Relaxed point defects in HfTiC (C2/m)

Each is one defect in a periodic cell, named by the atoms that it adds and removes. Nearby atoms may have rearranged, and its site needn't be the most stable one. Unless it was free, the lattice is the bulk crystal's, which may come from another functional.

One C vacancy (C17Hf18Ti18), relaxed in r2SCAN:
53
Lattice="-9.5356 0 -5.5402 3.6307 -4.7598 11.0082 7.2614 0 22.0164" pbc="T T T"
C -5.147 -1.584 -0.024
C -0.014 0 0.003
Hf -4.16 -1.584 1.977
C -5.52 -3.173 2.725
C -0.379 -1.566 2.746
Ti -4.687 -3.173 4.739
Ti 0.469 -1.566 4.728
Ti -4.667 -0.017 4.726
C -0.744 0 5.489
Ti -1.996 -1.569 6.234
Hf -4.905 -4.731 7.472
Hf 0.218 -3.173 7.481
Hf -4.905 -1.615 7.472
Hf 0.229 -0.001 7.49
C -1.143 -4.755 8.233
C -1.143 -1.591 8.233
Hf -2.539 -3.173 8.983
Hf 2.644 -1.585 9.01
Hf -2.503 -0.003 8.983
Ti -0.284 -4.754 10.229
Ti -0.284 -1.592 10.229
C -1.516 -3.173 10.984
C 3.616 -1.586 11.011
C -1.516 -0.003 10.984
Ti -2.749 -4.754 11.739
Ti 2.316 -3.173 11.672
Ti -2.749 -1.592 11.739
Ti 2.403 -0.021 11.773
Hf -0.493 -3.173 12.985
Hf -0.529 -0.003 12.985
C -1.89 -4.755 13.735
C -1.89 -1.591 13.735
C 3.252 -0.02 13.754
Hf 1.873 -4.731 14.496
Hf 1.873 -1.615 14.496
Ti -1.036 -1.569 15.734
Ti 4.1 -0.021 15.736
Ti 4.187 -3.173 15.837
C -2.269 -3.173 16.482
C 2.887 -1.586 16.498
Ti 1.655 -3.173 17.229
Ti 1.635 -0.017 17.243
Hf -1.293 -3.173 18.481
Hf 3.86 -1.585 18.498
C 2.488 -3.173 19.244
Hf 6.285 -3.173 20.028
Hf 1.128 -1.584 19.991
Hf 6.274 -0.001 20.018
Ti 3.347 -3.173 21.241
Ti 0.882 -3.173 22.744
Ti 6.034 -1.566 22.781
Hf 5.522 -3.173 25.503
C 6.498 -3.173 27.503
